Relaxed structures from a DFT study of an ordered alloy with As on 1 of 32 Si sites in Si (Fd-3m); neutral Si31As cell of symmetry I-43m, in tension along [111]

They can include metastable forms, forms that only their symmetry keeps from distorting, and reference structures, such as a clean host or a free molecule. Many lattices were held, and may come from another functional.

The crystal with its guest (Si31As), relaxed in r2SCAN with its tensile strain held at 1% and its other strains free:
{"group": "R3m", "cell": {"a": 15.351, "c": 9.516}, "sites": [["As", "3a", 0, 0, 0.0008], ["Si", "3a", 0, 0, 0.2575], ["Si", "9b", 0, 0.5, 0.0006], ["Si", "9b", 0.0003, 0.5001, 0.2493], ["Si", "9b", 0.0831, 0.1661, 0.6656], ["Si", "9b", 0.0858, 0.1715, 0.9135], ["Si", "9b", 0.1669, 0.0834, 0.5825], ["Si", "9b", 0.168, 0.084, 0.3339], ["Si", "18c", 0.0832, 0.4165, 0.9162], ["Si", "18c", 0.0833, 0.4157, 0.6681]]}

The crystal with its guest (Si31As), relaxed in r2SCAN with its tensile strain held at 2.5% and its other strains free:
{"group": "R3m", "cell": {"a": 15.305, "c": 9.658}, "sites": [["As", "3a", 0, 0, 0.0017], ["Si", "3a", 0, 0, 0.2576], ["Si", "9b", 0.0001, 0.5, 0.0013], ["Si", "9b", 0.0002, 0.5001, 0.2485], ["Si", "9b", 0.0831, 0.1662, 0.6663], ["Si", "9b", 0.0857, 0.1714, 0.9126], ["Si", "9b", 0.1669, 0.0835, 0.5818], ["Si", "9b", 0.1682, 0.0841, 0.3349], ["Si", "18c", 0.0832, 0.4165, 0.9154], ["Si", "18c", 0.0833, 0.4157, 0.6687]]}

The crystal with its guest (Si31As), relaxed in r2SCAN with its tensile strain held at 5% and its other strains free:
{"group": "R3m", "cell": {"a": 15.246, "c": 9.893}, "sites": [["As", "3a", 0, 0, 0.0024], ["Si", "3a", 0, 0, 0.2581], ["Si", "9b", 0.0002, 0.5001, 0.0021], ["Si", "9b", 0.0003, 0.5001, 0.2476], ["Si", "9b", 0.0831, 0.1662, 0.6672], ["Si", "9b", 0.0856, 0.1712, 0.9114], ["Si", "9b", 0.1671, 0.0836, 0.5811], ["Si", "9b", 0.1683, 0.0842, 0.3363], ["Si", "18c", 0.0833, 0.4165, 0.9143], ["Si", "18c", 0.0834, 0.4158, 0.6694]]}

The crystal with its guest (Si31As), relaxed in r2SCAN with its tensile strain held at 7.5% and its other strains free:
{"group": "R3m", "cell": {"a": 15.198, "c": 10.129}, "sites": [["As", "3a", 0, 0, 0.0026], ["Si", "3a", 0, 0, 0.2596], ["Si", "9b", 0.0003, 0.5002, 0.0028], ["Si", "9b", 0.0004, 0.5002, 0.2469], ["Si", "9b", 0.0831, 0.1662, 0.6677], ["Si", "9b", 0.0855, 0.1709, 0.9104], ["Si", "9b", 0.1674, 0.0837, 0.5807], ["Si", "9b", 0.1686, 0.0843, 0.3374], ["Si", "18c", 0.0834, 0.4165, 0.9136], ["Si", "18c", 0.0835, 0.416, 0.6697]]}

The crystal with its guest (Si31As), relaxed in r2SCAN with its tensile strain held at 10% and its other strains free:
{"group": "R3m", "cell": {"a": 15.167, "c": 10.364}, "sites": [["As", "3a", 0, 0, 0.0023], ["Si", "3a", 0, 0, 0.2623], ["Si", "9b", 0.0002, 0.5001, 0.2465], ["Si", "9b", 0.0004, 0.5002, 0.0029], ["Si", "9b", 0.0833, 0.1665, 0.6676], ["Si", "9b", 0.0853, 0.1705, 0.9094], ["Si", "9b", 0.1676, 0.0838, 0.5807], ["Si", "9b", 0.1688, 0.0844, 0.3384], ["Si", "18c", 0.0834, 0.4165, 0.9135], ["Si", "18c", 0.0838, 0.4163, 0.6696]]}

The crystal with its guest (Si31As), relaxed in r2SCAN with its tensile strain held at 12.5% and its other strains free:
{"group": "R3m", "cell": {"a": 15.143, "c": 10.6}, "sites": [["As", "3a", 0, 0, 0.9987], ["Si", "3a", 0, 0, 0.2669], ["Si", "9b", 0, 0.5, 0.2465], ["Si", "9b", 0.0005, 0.5002, 0.003], ["Si", "9b", 0.0835, 0.1669, 0.667], ["Si", "9b", 0.085, 0.17, 0.908], ["Si", "9b", 0.168, 0.084, 0.5814], ["Si", "9b", 0.1689, 0.0845, 0.3399], ["Si", "18c", 0.0837, 0.4167, 0.9139], ["Si", "18c", 0.0839, 0.4167, 0.6689]]}

The crystal with its guest (Si31As), relaxed in r2SCAN with its tensile strain held at 15% and its other strains free:
{"group": "R3m", "cell": {"a": 15.128, "c": 10.836}, "sites": [["As", "3a", 0, 0, 0.9919], ["Si", "3a", 0, 0, 0.2756], ["Si", "9b", 0.0006, 0.5003, 0.0033], ["Si", "9b", 0.0837, 0.1673, 0.666], ["Si", "9b", 0.0848, 0.1696, 0.9058], ["Si", "9b", 0.1667, 0.3334, 0.5801], ["Si", "9b", 0.1684, 0.0842, 0.5827], ["Si", "9b", 0.1694, 0.0847, 0.3421], ["Si", "18c", 0.0841, 0.4172, 0.6671], ["Si", "18c", 0.0841, 0.4172, 0.915]]}

The crystal with its guest (Si31As), relaxed in r2SCAN with its tensile strain held at 20% and its other strains free:
{"group": "R3m", "cell": {"a": 15.107, "c": 11.307}, "sites": [["As", "3a", 0, 0, 0.9748], ["Si", "3a", 0, 0, 0.3119], ["Si", "9b", 0.0015, 0.5008, 0.0054], ["Si", "9b", 0.0844, 0.1688, 0.6631], ["Si", "9b", 0.0847, 0.1695, 0.8958], ["Si", "9b", 0.1668, 0.3336, 0.5772], ["Si", "9b", 0.1696, 0.0848, 0.5877], ["Si", "9b", 0.1734, 0.0867, 0.351], ["Si", "18c", 0.0004, 0.2479, 0.9915], ["Si", "18c", 0.0851, 0.4182, 0.9206]]}

The crystal with its guest (Si31As), relaxed in r2SCAN with its tensile strain held at 17.5% and its other strains free:
{"group": "R3m", "cell": {"a": 15.116, "c": 11.071}, "sites": [["As", "3a", 0, 0, 0.9845], ["Si", "3a", 0, 0, 0.2887], ["Si", "9b", 0.001, 0.5005, 0.004], ["Si", "9b", 0.0839, 0.1679, 0.665], ["Si", "9b", 0.0847, 0.1695, 0.902], ["Si", "9b", 0.1667, 0.3334, 0.5791], ["Si", "9b", 0.169, 0.0845, 0.5847], ["Si", "9b", 0.1708, 0.0854, 0.3456], ["Si", "18c", 0.0846, 0.4176, 0.917], ["Si", "18c", 0.0847, 0.418, 0.664]]}

The crystal with its guest (Si31As), relaxed in r2SCAN with its tensile strain held at 19.38% and its other strains free:
{"group": "R3m", "cell": {"a": 15.109, "c": 11.248}, "sites": [["As", "3a", 0, 0, 0.98], ["Si", "3a", 0, 0, 0.3002], ["Si", "9b", 0.0012, 0.5006, 0.0036], ["Si", "9b", 0.0841, 0.1682, 0.6643], ["Si", "9b", 0.0847, 0.1695, 0.8999], ["Si", "9b", 0.1667, 0.3334, 0.5784], ["Si", "9b", 0.1692, 0.0846, 0.5862], ["Si", "9b", 0.1722, 0.0861, 0.3476], ["Si", "18c", 0.0001, 0.2482, 0.9948], ["Si", "18c", 0.0847, 0.4177, 0.9185]]}

The crystal with its guest (Si31As), relaxed in r2SCAN with its tensile strain held at 18.16% and its other strains free:
{"group": "R3m", "cell": {"a": 15.114, "c": 11.133}, "sites": [["As", "3a", 0, 0, 0.9829], ["Si", "3a", 0, 0, 0.2926], ["Si", "9b", 0.001, 0.5005, 0.0037], ["Si", "9b", 0.084, 0.1679, 0.6648], ["Si", "9b", 0.0847, 0.1695, 0.9014], ["Si", "9b", 0.1667, 0.3334, 0.5787], ["Si", "9b", 0.1691, 0.0845, 0.5851], ["Si", "9b", 0.1713, 0.0856, 0.3462], ["Si", "18c", 0.0847, 0.4176, 0.9175], ["Si", "18c", 0.0849, 0.4182, 0.6633]]}

The crystal with its guest (Si31As), relaxed in r2SCAN with its tensile strain held at 18.75% and its other strains free:
{"group": "R3m", "cell": {"a": 15.112, "c": 11.189}, "sites": [["As", "3a", 0, 0, 0.9808], ["Si", "3a", 0, 0, 0.2969], ["Si", "9b", 0.0011, 0.5006, 0.0044], ["Si", "9b", 0.0841, 0.1683, 0.6643], ["Si", "9b", 0.0847, 0.1695, 0.8998], ["Si", "9b", 0.1668, 0.3335, 0.5785], ["Si", "9b", 0.1692, 0.0846, 0.5859], ["Si", "9b", 0.1718, 0.0859, 0.3476], ["Si", "18c", 0.0001, 0.2484, 0.9952], ["Si", "18c", 0.0848, 0.4179, 0.9182]]}

The crystal with its guest (Si31As), relaxed in PBEsol with its tensile strain held at 1% and its other strains free:
{"group": "R3m", "cell": {"a": 15.336, "c": 9.508}, "sites": [["As", "3a", 0, 0, 0.0009], ["Si", "3a", 0, 0, 0.2572], ["Si", "9b", 0, 0.5, 0.0006], ["Si", "9b", 0.0003, 0.5002, 0.2492], ["Si", "9b", 0.083, 0.166, 0.6655], ["Si", "9b", 0.0857, 0.1715, 0.9135], ["Si", "9b", 0.1669, 0.0834, 0.5824], ["Si", "9b", 0.1681, 0.0841, 0.3338], ["Si", "18c", 0.0831, 0.4164, 0.9162], ["Si", "18c", 0.0833, 0.4156, 0.6682]]}

The crystal with its guest (Si31As), relaxed in PBEsol with its tensile strain held at 2.5% and its other strains free:
{"group": "R3m", "cell": {"a": 15.285, "c": 9.65}, "sites": [["As", "3a", 0, 0, 0.0019], ["Si", "3a", 0, 0, 0.2571], ["Si", "9b", 0.0001, 0.5, 0.0014], ["Si", "9b", 0.0003, 0.5002, 0.2484], ["Si", "9b", 0.083, 0.1661, 0.6663], ["Si", "9b", 0.0857, 0.1713, 0.9125], ["Si", "9b", 0.1669, 0.0835, 0.5816], ["Si", "9b", 0.1683, 0.0841, 0.3349], ["Si", "18c", 0.0831, 0.4164, 0.9153], ["Si", "18c", 0.0834, 0.4157, 0.669]]}

The crystal with its guest (Si31As), relaxed in PBEsol with its tensile strain held at 5% and its other strains free:
{"group": "R3m", "cell": {"a": 15.216, "c": 9.885}, "sites": [["As", "3a", 0, 0, 0.0026], ["Si", "3a", 0, 0, 0.2572], ["Si", "9b", 0.0001, 0.5001, 0.0024], ["Si", "9b", 0.0003, 0.5002, 0.2473], ["Si", "9b", 0.0831, 0.1661, 0.6675], ["Si", "9b", 0.0856, 0.1713, 0.9113], ["Si", "9b", 0.1671, 0.0835, 0.5807], ["Si", "9b", 0.1684, 0.0842, 0.3364], ["Si", "18c", 0.0833, 0.4164, 0.9141], ["Si", "18c", 0.0834, 0.4158, 0.6698]]}

The crystal with its guest (Si31As), relaxed in PBEsol with its tensile strain held at 7.5% and its other strains free:
{"group": "R3m", "cell": {"a": 15.163, "c": 10.12}, "sites": [["As", "3a", 0, 0, 0.0032], ["Si", "3a", 0, 0, 0.2581], ["Si", "9b", 0.0002, 0.5001, 0.0031], ["Si", "9b", 0.0003, 0.5001, 0.2466], ["Si", "9b", 0.0831, 0.1662, 0.6681], ["Si", "9b", 0.0855, 0.171, 0.9104], ["Si", "9b", 0.1673, 0.0836, 0.5802], ["Si", "9b", 0.1687, 0.0843, 0.3375], ["Si", "18c", 0.0833, 0.4164, 0.9133], ["Si", "18c", 0.0835, 0.4159, 0.6702]]}

The crystal with its guest (Si31As), relaxed in PBEsol with its tensile strain held at 10% and its other strains free:
{"group": "R3m", "cell": {"a": 15.124, "c": 10.356}, "sites": [["As", "3a", 0, 0, 0.0033], ["Si", "3a", 0, 0, 0.2598], ["Si", "9b", 0.0002, 0.5001, 0.2461], ["Si", "9b", 0.0003, 0.5002, 0.0034], ["Si", "9b", 0.0832, 0.1664, 0.6683], ["Si", "9b", 0.0854, 0.1707, 0.9097], ["Si", "9b", 0.1675, 0.0837, 0.5801], ["Si", "9b", 0.1689, 0.0845, 0.3385], ["Si", "18c", 0.0833, 0.4164, 0.9128], ["Si", "18c", 0.0836, 0.416, 0.6703]]}

The crystal with its guest (Si31As), relaxed in PBEsol with its tensile strain held at 12.5% and its other strains free:
{"group": "R3m", "cell": {"a": 15.093, "c": 10.591}, "sites": [["As", "3a", 0, 0, 0.0016], ["Si", "3a", 0, 0, 0.2632], ["Si", "9b", 0.0001, 0.5, 0.246], ["Si", "9b", 0.0005, 0.5002, 0.0035], ["Si", "9b", 0.0833, 0.1667, 0.6679], ["Si", "9b", 0.0852, 0.1703, 0.9086], ["Si", "9b", 0.1678, 0.0839, 0.5804], ["Si", "9b", 0.1692, 0.0846, 0.3396], ["Si", "18c", 0.0835, 0.4165, 0.9129], ["Si", "18c", 0.0837, 0.4164, 0.6699]]}

The crystal with its guest (Si31As), relaxed in PBEsol with its tensile strain held at 15% and its other strains free:
{"group": "R3m", "cell": {"a": 15.071, "c": 10.826}, "sites": [["As", "3a", 0, 0, 0.9977], ["Si", "3a", 0, 0, 0.2697], ["Si", "9b", 0, 0.5, 0.2462], ["Si", "9b", 0.0006, 0.5003, 0.0037], ["Si", "9b", 0.0835, 0.167, 0.667], ["Si", "9b", 0.0849, 0.1697, 0.9071], ["Si", "9b", 0.1682, 0.0841, 0.5813], ["Si", "9b", 0.1697, 0.0848, 0.3411], ["Si", "18c", 0.0838, 0.4168, 0.9135], ["Si", "18c", 0.084, 0.4168, 0.6687]]}

The crystal with its guest (Si31As), relaxed in PBEsol with its tensile strain held at 17.5% and its other strains free:
{"group": "R3m", "cell": {"a": 15.054, "c": 11.062}, "sites": [["As", "3a", 0, 0, 0.9916], ["Si", "3a", 0, 0, 0.2804], ["Si", "9b", 0.0009, 0.5004, 0.004], ["Si", "9b", 0.0836, 0.1673, 0.6659], ["Si", "9b", 0.0848, 0.1695, 0.9046], ["Si", "9b", 0.1667, 0.3334, 0.5795], ["Si", "9b", 0.1687, 0.0843, 0.5827], ["Si", "9b", 0.1708, 0.0854, 0.3434], ["Si", "18c", 0.0841, 0.4172, 0.9148], ["Si", "18c", 0.0842, 0.4175, 0.6665]]}

The crystal with its guest (Si31As), relaxed in PBEsol with its tensile strain held at 20% and its other strains free:
{"group": "R3m", "cell": {"a": 15.02, "c": 11.297}, "sites": [["As", "3a", 0, 0, 0.9774], ["Si", "3a", 0, 0, 0.3123], ["Si", "9b", 0.0019, 0.5009, 0.0065], ["Si", "9b", 0.0845, 0.1689, 0.6643], ["Si", "9b", 0.0847, 0.1694, 0.8953], ["Si", "9b", 0.1668, 0.3337, 0.5757], ["Si", "9b", 0.1699, 0.085, 0.586], ["Si", "9b", 0.1748, 0.0874, 0.3526], ["Si", "18c", 0.0004, 0.2479, 0.9931], ["Si", "18c", 0.0851, 0.4181, 0.9185]]}

The crystal with its guest (Si31As), relaxed in PBEsol with its tensile strain held at 18.75% and its other strains free:
{"group": "R3m", "cell": {"a": 15.048, "c": 11.179}, "sites": [["As", "3a", 0, 0, 0.9867], ["Si", "3a", 0, 0, 0.2872], ["Si", "9b", 0.0012, 0.5006, 0.0043], ["Si", "9b", 0.0839, 0.1678, 0.6656], ["Si", "9b", 0.0849, 0.1698, 0.9019], ["Si", "9b", 0.1668, 0.3335, 0.579], ["Si", "9b", 0.1691, 0.0845, 0.5839], ["Si", "9b", 0.1715, 0.0858, 0.3462], ["Si", "18c", 0.0001, 0.2488, 0.9983], ["Si", "18c", 0.0845, 0.4174, 0.9157]]}

The crystal with its guest (Si31As), relaxed in PBEsol with its tensile strain held at 19.38% and its other strains free:
{"group": "R3m", "cell": {"a": 15.039, "c": 11.239}, "sites": [["As", "3a", 0, 0, 0.9851], ["Si", "3a", 0, 0, 0.2905], ["Si", "9b", 0.0012, 0.5006, 0.0042], ["Si", "9b", 0.0839, 0.1679, 0.6656], ["Si", "9b", 0.0848, 0.1697, 0.9013], ["Si", "9b", 0.1667, 0.3335, 0.5787], ["Si", "9b", 0.1691, 0.0845, 0.5841], ["Si", "9b", 0.1719, 0.0859, 0.3466], ["Si", "18c", 0.0001, 0.2487, 0.9975], ["Si", "18c", 0.0846, 0.4175, 0.9163]]}

The crystal with its guest (Si31As), relaxed in RPBE with its tensile strain held at 1% and its other strains free:
{"group": "R3m", "cell": {"a": 15.519, "c": 9.619}, "sites": [["As", "3a", 0, 0, 0.0008], ["Si", "3a", 0, 0, 0.2585], ["Si", "9b", 0, 0.5, 0.0006], ["Si", "9b", 0.0002, 0.5001, 0.2493], ["Si", "9b", 0.0831, 0.1662, 0.6654], ["Si", "9b", 0.0861, 0.1722, 0.9131], ["Si", "9b", 0.1669, 0.0834, 0.5826], ["Si", "9b", 0.1681, 0.0841, 0.3341], ["Si", "18c", 0, 0.2501, 0.2496], ["Si", "18c", 0.0831, 0.4155, 0.668]]}

The crystal with its guest (Si31As), relaxed in RPBE with its tensile strain held at 2.5% and its other strains free:
{"group": "R3m", "cell": {"a": 15.475, "c": 9.762}, "sites": [["As", "3a", 0, 0, 0.0017], ["Si", "3a", 0, 0, 0.2588], ["Si", "9b", 0.0001, 0.5, 0.0012], ["Si", "9b", 0.0002, 0.5001, 0.2485], ["Si", "9b", 0.0831, 0.1663, 0.666], ["Si", "9b", 0.086, 0.172, 0.9122], ["Si", "9b", 0.167, 0.0835, 0.582], ["Si", "9b", 0.1682, 0.0841, 0.3352], ["Si", "18c", 0.0832, 0.4156, 0.6686], ["Si", "18c", 0.0832, 0.4165, 0.9154]]}

The crystal with its guest (Si31As), relaxed in RPBE with its tensile strain held at 5% and its other strains free:
{"group": "R3m", "cell": {"a": 15.418, "c": 10.0}, "sites": [["As", "3a", 0, 0, 0.002], ["Si", "3a", 0, 0, 0.2594], ["Si", "9b", 0.0002, 0.5001, 0.0021], ["Si", "9b", 0.0003, 0.5001, 0.2476], ["Si", "9b", 0.0832, 0.1663, 0.6669], ["Si", "9b", 0.0859, 0.1717, 0.911], ["Si", "9b", 0.1672, 0.0836, 0.5813], ["Si", "9b", 0.1684, 0.0842, 0.3366], ["Si", "18c", 0.0833, 0.4157, 0.6693], ["Si", "18c", 0.0833, 0.4166, 0.9144]]}

The crystal with its guest (Si31As), relaxed in RPBE with its tensile strain held at 7.5% and its other strains free:
{"group": "R3m", "cell": {"a": 15.376, "c": 10.239}, "sites": [["As", "3a", 0, 0, 0.0018], ["Si", "3a", 0, 0, 0.2611], ["Si", "9b", 0.0002, 0.5001, 0.247], ["Si", "9b", 0.0003, 0.5001, 0.0028], ["Si", "9b", 0.0832, 0.1664, 0.6674], ["Si", "9b", 0.0857, 0.1714, 0.9099], ["Si", "9b", 0.1675, 0.0837, 0.581], ["Si", "9b", 0.1686, 0.0843, 0.3378], ["Si", "18c", 0.0834, 0.4159, 0.6694], ["Si", "18c", 0.0834, 0.4167, 0.9138]]}

The crystal with its guest (Si31As), relaxed in RPBE with its tensile strain held at 10% and its other strains free:
{"group": "R3m", "cell": {"a": 15.349, "c": 10.477}, "sites": [["As", "3a", 0, 0, 0.001], ["Si", "3a", 0, 0, 0.2639], ["Si", "9b", 0.0001, 0.5, 0.2466], ["Si", "9b", 0.0004, 0.5002, 0.0029], ["Si", "9b", 0.0834, 0.1668, 0.6672], ["Si", "9b", 0.0855, 0.1709, 0.9088], ["Si", "9b", 0.1677, 0.0839, 0.5812], ["Si", "9b", 0.1688, 0.0844, 0.339], ["Si", "18c", 0.0835, 0.4167, 0.9138], ["Si", "18c", 0.0836, 0.4162, 0.6692]]}

The crystal with its guest (Si31As), relaxed in RPBE with its tensile strain held at 12.5% and its other strains free:
{"group": "R3m", "cell": {"a": 15.329, "c": 10.715}, "sites": [["As", "3a", 0, 0, 0.9976], ["Si", "3a", 0, 0, 0.2687], ["Si", "9b", 0.0005, 0.5002, 0.003], ["Si", "9b", 0.0836, 0.1671, 0.6665], ["Si", "9b", 0.0851, 0.1703, 0.9074], ["Si", "9b", 0.1667, 0.3334, 0.58], ["Si", "9b", 0.1682, 0.0841, 0.5819], ["Si", "9b", 0.1689, 0.0844, 0.3404], ["Si", "18c", 0.0838, 0.4169, 0.9143], ["Si", "18c", 0.0838, 0.4167, 0.6684]]}

The crystal with its guest (Si31As), relaxed in RPBE with its tensile strain held at 15% and its other strains free:
{"group": "R3m", "cell": {"a": 15.314, "c": 10.953}, "sites": [["As", "3a", 0, 0, 0.992], ["Si", "3a", 0, 0, 0.277], ["Si", "9b", 0.0005, 0.5003, 0.0031], ["Si", "9b", 0.0837, 0.1674, 0.6656], ["Si", "9b", 0.0849, 0.1699, 0.9054], ["Si", "9b", 0.1667, 0.3334, 0.5799], ["Si", "9b", 0.1684, 0.0842, 0.583], ["Si", "9b", 0.1695, 0.0848, 0.3423], ["Si", "18c", 0.0841, 0.4172, 0.9155], ["Si", "18c", 0.0841, 0.4172, 0.6667]]}

The crystal with its guest (Si31As), relaxed in RPBE with its tensile strain held at 20% and its other strains free:
{"group": "R3m", "cell": {"a": 15.287, "c": 11.429}, "sites": [["As", "3a", 0, 0, 0.9709], ["Si", "3a", 0, 0, 0.324], ["Si", "9b", 0.0018, 0.5009, 0.0068], ["Si", "9b", 0.0848, 0.1695, 0.6623], ["Si", "9b", 0.0849, 0.1697, 0.8918], ["Si", "9b", 0.167, 0.3339, 0.5752], ["Si", "9b", 0.1697, 0.0849, 0.5888], ["Si", "9b", 0.1746, 0.0873, 0.3547], ["Si", "18c", 0.0007, 0.2476, 0.9885], ["Si", "18c", 0.0855, 0.4186, 0.9225]]}

The crystal with its guest (Si31As), relaxed in RPBE with its tensile strain held at 18.75% and its other strains free:
{"group": "R3m", "cell": {"a": 15.3, "c": 11.31}, "sites": [["As", "3a", 0, 0, 0.9827], ["Si", "3a", 0, 0, 0.2955], ["Si", "9b", 0.001, 0.5005, 0.0037], ["Si", "9b", 0.0841, 0.1683, 0.6641], ["Si", "9b", 0.0848, 0.1697, 0.9008], ["Si", "9b", 0.1668, 0.3336, 0.5789], ["Si", "9b", 0.169, 0.0845, 0.5858], ["Si", "9b", 0.1717, 0.0858, 0.3464], ["Si", "18c", 0.0845, 0.4177, 0.9183], ["Si", "18c", 0.0848, 0.4181, 0.6621]]}

The crystal with its guest (Si31As), relaxed in RPBE with its tensile strain held at 17.5% and its other strains free:
{"group": "R3m", "cell": {"a": 15.303, "c": 11.191}, "sites": [["As", "3a", 0, 0, 0.9851], ["Si", "3a", 0, 0, 0.2894], ["Si", "9b", 0.0009, 0.5005, 0.0038], ["Si", "9b", 0.084, 0.168, 0.6647], ["Si", "9b", 0.0849, 0.1697, 0.9019], ["Si", "9b", 0.1667, 0.3335, 0.5791], ["Si", "9b", 0.1689, 0.0844, 0.5851], ["Si", "9b", 0.1709, 0.0854, 0.3455], ["Si", "18c", 0.0845, 0.4176, 0.9174], ["Si", "18c", 0.0846, 0.4179, 0.6635]]}
